Relaxed structures: monolayer SnS on CoSi2(111)

The learned potential PET-MAD placed the sheet on the contact. DFT then relaxed the sheet and the contact's outer planes.

The sheet on a slab of the contact (Co36S16Si72Sn16), relaxed in r2SCAN+rVV10:
140
Lattice="3.9593 8.7013 0 -11.878 8.7013 0 0 0 27.6585" pbc="T T F"
Si -0.88 1.934 6.932
Si -3.849 4.109 6.932
Si -0.55 5.559 6.932
Si -6.819 6.284 6.932
Si 2.749 7.009 6.932
Si -3.519 7.735 6.932
Si -9.788 8.46 6.932
Si -0.22 9.185 6.932
Si -6.489 9.91 6.932
Si -3.189 11.36 6.932
Si -9.458 12.085 6.932
Si -6.159 13.535 6.932
Co 0 0 7.683
Co -2.97 2.175 7.683
Co 0.33 3.626 7.683
Co -5.939 4.351 7.683
Co -2.64 5.801 7.683
Co -8.909 6.526 7.683
Co 0.66 7.251 7.683
Co -5.609 7.976 7.683
Co -2.31 9.426 7.683
Co -8.579 10.152 7.683
Co -5.279 11.602 7.683
Co -8.249 13.777 7.683
Si -1.76 3.867 8.56
Si 1.54 5.317 8.56
Si -4.729 6.043 8.56
Si -1.43 7.493 8.56
Si -7.699 8.218 8.56
Si 1.87 8.943 8.56
Si -4.399 9.668 8.56
Si -10.668 10.393 8.56
Si -1.1 11.118 8.56
Si -7.369 11.843 8.56
Si -4.069 13.294 8.56
Si -7.039 15.469 8.56
Si 0 0 9.996
Si -2.97 2.175 9.996
Si 0.33 3.626 9.996
Si -5.939 4.351 9.996
Si -2.64 5.801 9.996
Si -8.909 6.526 9.996
Si 0.66 7.251 9.996
Si -5.609 7.976 9.996
Si -2.31 9.426 9.996
Si -8.579 10.152 9.996
Si -5.279 11.602 9.996
Si -8.249 13.777 9.996
Co -1.76 3.867 10.882
Co 1.54 5.317 10.882
Co -4.729 6.043 10.882
Co -1.43 7.493 10.882
Co -7.699 8.218 10.882
Co 1.87 8.943 10.882
Co -4.399 9.668 10.882
Co -10.668 10.393 10.882
Co -1.1 11.118 10.882
Co -7.369 11.843 10.882
Co -4.069 13.294 10.882
Co -7.039 15.469 10.882
Si -0.88 1.934 11.761
Si -3.849 4.109 11.761
Si -0.55 5.559 11.761
Si -6.819 6.284 11.761
Si 2.749 7.009 11.761
Si -3.519 7.735 11.761
Si -9.788 8.46 11.761
Si -0.22 9.185 11.761
Si -6.489 9.91 11.761
Si -3.189 11.36 11.761
Si -9.458 12.085 11.761
Si -6.159 13.535 11.761
Si -1.744 3.848 13.213
Si 1.545 5.323 13.195
Si -4.749 6.034 13.205
Si -1.428 7.47 13.207
Si -7.694 8.183 13.17
Si 1.879 8.949 13.194
Si -4.433 9.649 13.208
Si -10.65 10.374 13.213
Si -1.105 11.11 13.2
Si -7.375 11.824 13.192
Si -4.083 13.27 13.193
Si -7.022 15.456 13.211
Co -0.846 1.932 14.125
Co -3.845 4.127 14.078
Co -0.528 5.548 14.092
Co -6.855 6.275 14.073
Co 2.76 7.05 14.058
Co -3.521 7.74 14.091
Co -9.738 8.448 14.07
Co -0.214 9.187 14.053
Co -6.543 9.9 14.079
Co -3.203 11.348 14.059
Co -9.456 12.114 14.054
Co -6.155 13.52 14.08
Si -2.972 2.203 14.772
Si -5.945 4.36 14.785
Si -2.624 5.839 14.819
Si 0.676 7.29 14.814
Si -5.624 7.98 14.791
Si -11.805 8.691 14.833
Si -2.295 9.464 14.806
Si -5.285 11.59 14.814
Si -8.251 13.816 14.781
Si 0.377 3.656 14.896
Si -8.927 6.541 14.908
Si -8.622 10.219 14.87
Sn -5.199 5.674 17.531
Sn -9.232 14.353 17.543
Sn -1.39 1.408 17.565
Sn -1.414 5.689 17.606
Sn -9.189 9.937 17.588
Sn -1.337 9.986 17.591
Sn -5.204 10.066 17.608
Sn -5.227 14.36 17.613
S 0.59 3.863 17.763
S -11.227 8.27 17.834
S 0.63 8.164 17.86
S -7.196 8.273 17.942
S -7.182 12.614 17.937
S -3.287 3.813 18.037
S -3.277 12.655 17.955
S -3.286 8.247 18.077
S 2.653 6.109 20.127
S -9.233 10.479 20.098
S -5.277 14.851 20.146
S -1.3 1.73 20.23
S -5.263 6.106 20.15
S -1.307 6.055 20.216
S -1.322 10.441 20.182
S -5.256 10.489 20.197
Sn 0.62 3.502 20.408
Sn -7.287 16.6 20.441
Sn 0.65 7.826 20.457
Sn -7.204 7.867 20.51
Sn -7.226 12.24 20.504
Sn -3.261 12.225 20.535
Sn -3.296 3.466 20.594
Sn -3.283 7.819 20.622

The sheet on a slab of the contact (Co48S16Si96Sn16), relaxed in r2SCAN+rVV10:
176
Lattice="3.9593 8.7013 0 -11.878 8.7013 0 0 0 30.8011" pbc="T T F"
Si -1.76 3.867 6.95
Si 1.54 5.317 6.95
Si -4.729 6.043 6.95
Si -1.43 7.493 6.95
Si -7.699 8.218 6.95
Si 1.87 8.943 6.95
Si -4.399 9.668 6.95
Si -10.668 10.393 6.95
Si -1.1 11.118 6.95
Si -7.369 11.843 6.95
Si -4.069 13.294 6.95
Si -7.039 15.469 6.95
Co -0.88 1.934 7.697
Co -3.849 4.109 7.697
Co -0.55 5.559 7.697
Co -6.819 6.284 7.697
Co 2.749 7.009 7.697
Co -3.519 7.735 7.697
Co -9.788 8.46 7.697
Co -0.22 9.185 7.697
Co -6.489 9.91 7.697
Co -3.189 11.36 7.697
Co -9.458 12.085 7.697
Co -6.159 13.535 7.697
Si 0 0 8.563
Si -2.97 2.175 8.563
Si 0.33 3.626 8.563
Si -5.939 4.351 8.563
Si -2.64 5.801 8.563
Si -8.909 6.526 8.563
Si 0.66 7.251 8.563
Si -5.609 7.976 8.563
Si -2.31 9.426 8.563
Si -8.579 10.152 8.563
Si -5.279 11.602 8.563
Si -8.249 13.777 8.563
Si -0.88 1.934 10.011
Si -3.849 4.109 10.011
Si -0.55 5.559 10.011
Si -6.819 6.284 10.011
Si 2.749 7.009 10.011
Si -3.519 7.735 10.011
Si -9.788 8.46 10.011
Si -0.22 9.185 10.011
Si -6.489 9.91 10.011
Si -3.189 11.36 10.011
Si -9.458 12.085 10.011
Si -6.159 13.535 10.011
Co 0 0 10.873
Co -2.97 2.175 10.873
Co 0.33 3.626 10.873
Co -5.939 4.351 10.873
Co -2.64 5.801 10.873
Co -8.909 6.526 10.873
Co 0.66 7.251 10.873
Co -5.609 7.976 10.873
Co -2.31 9.426 10.873
Co -8.579 10.152 10.873
Co -5.279 11.602 10.873
Co -8.249 13.777 10.873
Si -1.76 3.867 11.735
Si 1.54 5.317 11.735
Si -4.729 6.043 11.735
Si -1.43 7.493 11.735
Si -7.699 8.218 11.735
Si 1.87 8.943 11.735
Si -4.399 9.668 11.735
Si -10.668 10.393 11.735
Si -1.1 11.118 11.735
Si -7.369 11.843 11.735
Si -4.069 13.294 11.735
Si -7.039 15.469 11.735
Si 0 0 13.181
Si -2.97 2.175 13.181
Si 0.33 3.626 13.181
Si -5.939 4.351 13.181
Si -2.64 5.801 13.181
Si -8.909 6.526 13.181
Si 0.66 7.251 13.181
Si -5.609 7.976 13.181
Si -2.31 9.426 13.181
Si -8.579 10.152 13.181
Si -5.279 11.602 13.181
Si -8.249 13.777 13.181
Co -1.76 3.867 14.046
Co 1.54 5.317 14.046
Co -4.729 6.043 14.046
Co -1.43 7.493 14.046
Co -7.699 8.218 14.046
Co 1.87 8.943 14.046
Co -4.399 9.668 14.046
Co -10.668 10.393 14.046
Co -1.1 11.118 14.046
Co -7.369 11.843 14.046
Co -4.069 13.294 14.046
Co -7.039 15.469 14.046
Si -0.88 1.934 14.893
Si -3.849 4.109 14.893
Si -0.55 5.559 14.893
Si -6.819 6.284 14.893
Si 2.749 7.009 14.893
Si -3.519 7.735 14.893
Si -9.788 8.46 14.893
Si -0.22 9.185 14.893
Si -6.489 9.91 14.893
Si -3.189 11.36 14.893
Si -9.458 12.085 14.893
Si -6.159 13.535 14.893
Si 1.535 5.306 16.347
Si -4.736 6.021 16.343
Si -1.447 7.471 16.347
Si -7.695 8.226 16.346
Si 1.854 8.935 16.349
Si -1.094 11.081 16.329
Si -7.36 11.854 16.342
Si -1.793 3.848 16.355
Si -4.382 9.653 16.359
Si -10.668 10.367 16.356
Si -4.055 13.276 16.363
Si -7.024 15.448 16.363
Co -0.882 1.942 17.23
Co -3.9 4.1 17.204
Co -0.563 5.55 17.186
Co -6.818 6.314 17.181
Co 2.752 7.025 17.208
Co -3.522 7.718 17.211
Co -9.768 8.45 17.224
Co -0.248 9.174 17.201
Co -6.48 9.954 17.183
Co -3.145 11.348 17.195
Co -9.453 12.083 17.182
Co -6.129 13.536 17.272
Si 0.01 0.033 17.939
Si 0.343 3.665 17.929
Si -2.644 5.788 17.934
Si 0.654 7.255 17.908
Si -5.617 8.017 17.902
Si -8.558 10.189 17.938
Si 0.975 10.879 17.921
Si -8.258 13.804 17.899
Si -5.98 4.414 17.984
Si -8.861 6.556 18.023
Si -2.321 9.439 18.018
Si -5.211 11.589 17.955
Sn -6.54 8.514 20.621
Sn 1.458 8.559 20.588
Sn -6.61 13.025 20.639
Sn -2.498 4.231 20.676
Sn 1.358 4.167 20.666
Sn -2.538 8.531 20.694
Sn -10.605 8.589 20.688
Sn -2.527 12.798 20.671
S -8.601 6.753 20.841
S -8.549 11.057 20.927
S -4.568 11.166 20.924
S -4.487 6.791 21.038
S -0.542 11.154 21.04
S -0.588 6.844 21.05
S -8.508 15.406 21.132
S -0.581 2.423 21.187
S -6.529 9.003 23.192
S -2.587 9.04 23.222
S 1.392 8.991 23.223
S -2.582 13.366 23.165
S 1.375 4.629 23.262
S -2.56 4.67 23.269
S -10.483 8.942 23.31
S -6.519 13.33 23.339
Sn -8.571 6.393 23.498
Sn -8.532 10.719 23.528
Sn -4.595 10.794 23.527
Sn -4.527 6.412 23.599
Sn -0.565 6.406 23.626
Sn -0.546 10.741 23.607
Sn -0.588 1.992 23.728
Sn -8.521 15.057 23.69
